Relaxed structures from a DFT study of Si on B's site in BN (F-43m)

They can include metastable forms, forms that only their symmetry keeps from distorting, and reference structures, such as a clean host or a free molecule. Many lattices were held, and may come from another functional. Learned potentials proposed many of the starting structures, and made any amorphous part.

A supercell with the defect (107 B, 108 N and 1 Si atoms, charge -1), relaxed in r2SCAN:
216
Lattice="0 10.8294 0 -10.8294 0 0 0 0 10.8294" pbc="T T T"
B -1.79 5.41 0.004
B -3.612 7.217 0.006
B -0.007 7.22 0.007
B -1.807 9.015 0.005
B -3.857 3.867 0.276
N -4.466 2.535 0.847
N -6.449 4.597 0.817
N -9.927 0.897 0.9
N -6.326 0.885 0.897
N -2.685 0.873 0.897
N -8.133 2.704 0.897
N -0.896 2.701 0.898
N -9.928 4.513 0.902
N -2.629 4.514 0.901
N -8.15 6.342 0.901
N -4.562 6.335 0.864
N -0.896 6.322 0.908
N -9.931 8.129 0.904
N -6.326 8.126 0.901
N -2.711 8.118 0.907
N -8.127 9.924 0.901
N -4.513 9.921 0.901
N -0.897 9.919 0.903
B -3.857 5.138 1.547
Si -5.326 3.692 1.722
B -3.575 1.747 1.794
B -7.237 1.787 1.801
B -0.004 1.804 1.797
B -9.034 3.611 1.804
B -1.79 3.614 1.8
B -7.272 5.45 1.801
B -0.007 5.418 1.808
B -9.04 7.232 1.806
B -5.41 7.222 1.805
B -1.818 7.207 1.842
B -7.222 9.024 1.805
B -3.608 9.015 1.807
B 0 9.026 1.81
B -9.029 10.826 1.804
B -5.414 10.819 1.804
B -1.796 10.818 1.799
N -8.129 0.895 2.706
N -4.509 0.887 2.714
N -0.9 0.9 2.707
N -9.928 2.707 2.707
N -6.361 2.675 2.739
N -2.708 2.708 2.706
N -8.133 4.517 2.711
N -0.896 4.516 2.714
N -9.929 6.323 2.713
N -6.32 6.319 2.712
N -8.125 8.125 2.71
N -4.51 8.121 2.709
N -0.883 8.141 2.715
N -9.923 9.931 2.709
N -6.318 9.924 2.709
N -2.703 9.922 2.71
N -2.645 6.387 2.778
N -4.466 4.568 2.879
B -10.828 0.001 3.61
B -9.029 1.805 3.609
B -5.411 1.79 3.625
B -1.802 1.805 3.609
B -7.237 3.613 3.628
B -0.004 3.617 3.61
B -9.033 5.42 3.615
B -1.813 5.453 3.602
B -7.221 7.224 3.614
B -3.571 7.214 3.605
B -0.001 7.227 3.617
B -9.024 9.028 3.612
B -5.408 9.019 3.61
B -1.798 9.025 3.616
B -7.219 10.826 3.61
B -3.606 10.82 3.614
B -3.575 3.621 3.667
B -5.404 5.452 3.672
N -9.924 0.903 4.511
N -6.316 0.897 4.518
N -2.705 0.9 4.514
N -8.129 2.709 4.519
N -4.509 2.7 4.528
N -0.9 2.707 4.514
N -9.927 4.514 4.517
N -6.326 4.517 4.53
N -2.685 4.517 4.542
N -8.124 6.32 4.516
N -4.508 6.343 4.545
N -0.883 6.324 4.534
N -9.921 8.127 4.517
N -6.317 8.125 4.516
N -2.7 8.142 4.535
N -8.12 9.929 4.513
N -4.51 9.924 4.516
N -0.896 9.932 4.516
B -9.023 0.001 5.414
B -10.828 1.805 5.413
B -7.219 1.805 5.418
B -3.606 1.8 5.424
B -9.029 3.611 5.418
B -5.414 3.61 5.425
B -1.796 3.615 5.426
B -7.225 5.417 5.423
B -3.603 5.422 5.427
B 0 5.42 5.421
B -9.025 7.223 5.417
B -5.407 7.231 5.426
B -1.799 7.225 5.42
B -10.827 9.026 5.417
B -7.218 9.026 5.414
B -3.601 9.026 5.42
B -5.411 10.826 5.418
B -1.8 10.828 5.416
N -8.12 0.901 6.315
N -4.51 0.898 6.32
N -0.896 0.899 6.312
N -9.923 2.706 6.313
N -6.318 2.705 6.32
N -2.703 2.704 6.322
N -8.127 4.513 6.32
N -4.513 4.513 6.323
N -0.897 4.512 6.325
N -9.925 6.319 6.322
N -6.321 6.322 6.322
N -2.704 6.32 6.327
N -8.122 8.125 6.316
N -4.511 8.129 6.325
N -0.897 8.124 6.323
N -9.923 9.927 6.317
N -6.317 9.928 6.316
N -2.703 9.926 6.318
B -7.218 0 7.218
B -9.024 1.803 7.216
B -5.408 1.805 7.225
B -1.798 1.799 7.219
B -7.222 3.61 7.22
B -3.608 3.608 7.229
B 0 3.605 7.217
B -9.031 5.416 7.218
B -5.416 5.416 7.221
B -1.807 5.409 7.228
B -7.223 7.223 7.216
B -3.608 7.221 7.223
B -0.001 7.219 7.222
B -9.025 9.025 7.219
B -5.412 9.027 7.217
B -1.802 9.023 7.221
B -10.827 10.827 7.218
B -3.601 10.824 7.218
N -9.921 0.897 8.116
N -6.317 0.899 8.119
N -2.7 0.88 8.102
N -8.125 2.704 8.118
N -4.51 2.705 8.123
N -0.883 2.7 8.103
N -9.931 4.511 8.115
N -6.326 4.513 8.118
N -2.711 4.507 8.126
N -8.134 6.321 8.113
N -4.516 6.322 8.12
N -0.904 6.315 8.125
N -9.928 8.122 8.122
N -6.322 8.131 8.113
N -2.706 8.12 8.124
N -8.122 9.927 8.119
N -4.511 9.919 8.115
N -0.897 9.92 8.119
B -7.221 1.801 9.02
B -3.571 1.809 9.029
B -0.001 1.797 9.017
B -9.04 3.608 9.012
B -5.41 3.61 9.022
B -1.818 3.572 9.037
B -7.24 5.423 9.004
B -3.612 5.408 9.027
B -0.007 5.407 9.024
B -9.033 7.221 9.022
B -5.423 7.234 9.009
B -1.807 7.214 9.029
B -7.223 9.027 9.02
B -3.608 9.021 9.023
B -0.001 9.022 9.025
B -9.025 10.827 9.021
B -5.407 10.818 9.013
B -1.799 10.824 9.019
N -8.124 0.898 9.924
N -4.508 0.87 9.901
N -0.883 0.88 9.92
N -2.645 2.637 9.857
N -9.929 2.702 9.921
N -6.32 2.702 9.925
N -8.15 4.514 9.902
N -0.896 4.506 9.922
N -4.562 4.551 9.909
N -9.933 6.319 9.924
N -2.709 6.312 9.931
N -6.361 6.356 9.888
N -8.134 8.131 9.922
N -4.516 8.124 9.922
N -0.904 8.119 9.928
N -9.925 9.922 9.925
N -6.321 9.922 9.922
N -2.704 9.917 9.924
B -5.404 1.743 10.792
B -9.033 1.799 10.824
B -1.813 1.812 10.791
B -7.272 3.613 10.794
B -0.007 3.607 10.826
B -9.042 5.42 10.824
B -5.478 5.481 10.763
B -7.24 7.24 10.821
B -9.031 9.026 10.828
B -5.416 9.023 10.827
B -7.225 10.821 10.826
B -3.603 10.817 10.822
B 0 10.823 10.823
